Relaxed structures: HfS3 on MoO3

In the stack, the two sheets are strained by up to about 3% to share a cell.

The stack (Hf14Mo18O54S42), relaxed in r2SCAN+rVV10:
128
Lattice="8.6881 0 0 2.8187 14.7418 0 0 0 29.1349" pbc="T T F"
O 0.519 0.759 6.997
O 5.661 2.396 7
O 2.113 4.035 6.998
O 7.251 5.674 6.998
O 3.706 7.315 6.998
O 8.847 8.953 6.996
O 5.294 10.591 7
O 10.436 12.225 6.996
O 6.888 13.864 7
Mo 0.662 0.695 8.661
Mo 5.801 2.33 8.663
Mo 2.254 3.97 8.662
Mo 7.393 5.606 8.661
Mo 3.845 7.246 8.662
Mo 8.985 8.882 8.66
Mo 5.436 10.522 8.664
Mo 10.577 12.16 8.661
Mo 7.027 13.796 8.664
O 7.381 1.602 8.89
O 3.834 3.241 8.888
O 8.973 4.877 8.888
O 5.424 6.515 8.888
O 1.876 8.154 8.888
O 7.017 9.792 8.886
O 3.468 11.431 8.889
O 8.608 13.068 8.888
O 5.06 14.706 8.887
O 4.731 0.824 9.225
O 1.185 2.463 9.221
O 6.323 4.1 9.224
O 2.776 5.739 9.222
O 7.915 7.376 9.218
O 4.368 9.015 9.224
O 9.508 10.652 9.222
O 5.959 12.291 9.224
O 11.099 13.93 9.223
O 0.405 0.815 11.059
O 5.543 2.454 11.061
O 1.996 4.091 11.061
O 7.136 5.731 11.058
O 3.588 7.366 11.064
O 8.727 9.005 11.052
O 5.178 10.642 11.067
O 10.317 12.282 11.05
O 6.771 13.919 11.068
O 6.444 0.038 11.398
O 2.896 1.675 11.403
O 8.039 3.313 11.39
O 4.489 4.95 11.406
O 9.63 6.59 11.395
O 6.081 8.228 11.399
O 2.535 9.863 11.398
O 7.668 11.501 11.397
O 4.127 13.139 11.399
Mo 4.479 0.945 11.622
Mo 0.93 2.582 11.62
Mo 6.073 4.221 11.617
Mo 2.521 5.858 11.621
Mo 7.663 7.498 11.617
Mo 4.115 9.133 11.626
Mo 9.252 10.773 11.606
Mo 5.707 12.409 11.629
Mo 10.845 14.048 11.61
O 4.629 0.891 13.288
O 1.057 2.513 13.287
O 6.232 4.157 13.283
O 2.648 5.782 13.289
O 7.811 7.443 13.282
O 4.25 9.06 13.294
O 9.403 10.706 13.271
O 5.843 12.345 13.297
O 10.988 13.965 13.275
S 6.354 2.452 16.237
S 9.245 4.554 16.242
S 2.228 8.328 16.235
S 6.326 8.773 16.245
S 8.013 12.543 16.238
S 3.399 12.983 16.249
S 3.471 0.327 16.271
S 2.273 2.019 16.27
S 5.135 4.126 16.28
S 8.023 6.229 16.276
S 3.458 6.66 16.273
S 5.109 10.45 16.265
S 9.221 10.86 16.312
S 10.886 14.67 16.292
Hf 1.429 0.125 17.825
Hf 4.316 2.224 17.82
Hf 7.198 4.331 17.815
Hf 1.395 6.443 17.812
Hf 4.278 8.555 17.812
Hf 7.16 10.661 17.819
Hf 10.049 12.766 17.825
S 5.771 0.124 18.722
S 8.656 2.23 18.72
S 2.851 4.335 18.72
S 5.739 6.444 18.717
S 8.622 8.549 18.719
S 2.82 10.656 18.721
S 5.705 12.762 18.72
S 2.871 1.18 19.683
S 5.757 3.281 19.677
S 8.641 5.388 19.674
S 2.836 7.498 19.672
S 5.722 9.6 19.677
S 8.602 11.709 19.682
S 2.806 13.81 19.685
Hf 7.215 1.176 20.577
Hf 1.41 3.285 20.577
Hf 4.297 5.391 20.572
Hf 7.182 7.494 20.574
Hf 10.066 9.601 20.575
Hf 4.263 11.706 20.577
Hf 7.148 13.812 20.579
S 5.166 0.961 22.139
S 0.58 1.389 22.133
S 8.048 3.066 22.138
S 3.463 3.498 22.132
S 2.249 5.178 22.135
S 6.347 5.597 22.129
S 5.137 7.28 22.138
S 9.231 7.704 22.131
S 8.021 9.387 22.135
S 3.428 9.808 22.133
S 2.216 11.491 22.137
S 6.309 11.914 22.135
S 5.101 13.598 22.137
S 9.201 14.024 22.133
